Relaxed crystal structures

SrCr2ReO6 (R-3), relaxed in r2SCAN+U:
{"group": "R-3", "cell": {"a": 5.132, "c": 17.921}, "sites": [["Re", "3a", 0, 0, 0], ["Sr", "3b", 0, 0, 0.5], ["Cr", "6c", 0, 0, 0.3275], ["O", "18f", 0.3338, -0.0126, 0.0589]]}

FeCrO3 (R-3), relaxed in r2SCAN+U:
{"group": "R-3", "cell": {"a": 5.087, "c": 14.281}, "sites": [["Fe", "3a", 0, 0, 0], ["Fe", "3b", 0, 0, 0.5], ["Cr", "6c", 0, 0, 0.3163], ["O", "18f", 0.3233, -0.0349, 0.0728]]}

Sr2CrTcO6 (R-3), relaxed in r2SCAN+U:
{"group": "R-3", "cell": {"a": 5.517, "c": 13.488}, "sites": [["Sr", "6c", 0, 0, 0.25], ["Cr", "3a", 0, 0, 0], ["Tc", "3b", 0, 0, 0.5], ["O", "18f", 0.0011, 0.483, 0.2497]]}

Ni2CrOsO6 (R-3), relaxed in r2SCAN+U:
{"group": "R-3", "cell": {"a": 5.07, "c": 13.825}, "sites": [["Cr", "3a", 0, 0, 0], ["Os", "3b", 0, 0, 0.5], ["Ni", "6c", 0, 0, 0.3036], ["O", "18f", 0.3053, -0.0432, 0.0788]]}

Ni2CrRuO6 (R-3), relaxed in r2SCAN+U:
{"group": "R-3", "cell": {"a": 5.061, "c": 13.716}, "sites": [["Cr", "3a", 0, 0, 0], ["Ru", "3b", 0, 0, 0.5], ["Ni", "6c", 0, 0, 0.3045], ["O", "18f", 0.3059, -0.0423, 0.0787]]}

Cr3WO6 (R-3), relaxed in r2SCAN+U:
{"group": "R-3", "cell": {"a": 5.061, "c": 15.044}, "sites": [["Cr", "3a", 0, 0, 0], ["W", "3b", 0, 0, 0.5], ["Cr", "6c", 0, 0, 0.3193], ["O", "18f", 0.3227, -0.0291, 0.0695]]}

NiCr2ReO6 (R-3), relaxed in r2SCAN+U:
{"group": "R-3", "cell": {"a": 5.102, "c": 14.584}, "sites": [["Re", "3a", 0, 0, 0], ["Ni", "3b", 0, 0, 0.5], ["Cr", "6c", 0, 0, 0.3194], ["O", "18f", 0.3266, -0.0294, 0.0719]]}

Mn2CrOsO6 (R3), relaxed in r2SCAN+U:
{"group": "R3", "cell": {"a": 5.221, "c": 13.514}, "sites": [["Mn", "3a", 0, 0, 0], ["Mn", "3a", 0, 0, 0.4973], ["Cr", "3a", 0, 0, 0.7172], ["Os", "3a", 0, 0, 0.2166], ["O", "9b", 0.0527, 0.3413, 0.2938], ["O", "9b", 0.0564, 0.7108, 0.794]]}

Co2CrOsO6 (R-3), relaxed in r2SCAN+U:
{"group": "R-3", "cell": {"a": 5.146, "c": 13.524}, "sites": [["Cr", "3a", 0, 0, 0], ["Os", "3b", 0, 0, 0.5], ["Co", "6c", 0, 0, 0.2904], ["O", "18f", 0.2993, -0.0466, 0.0795]]}
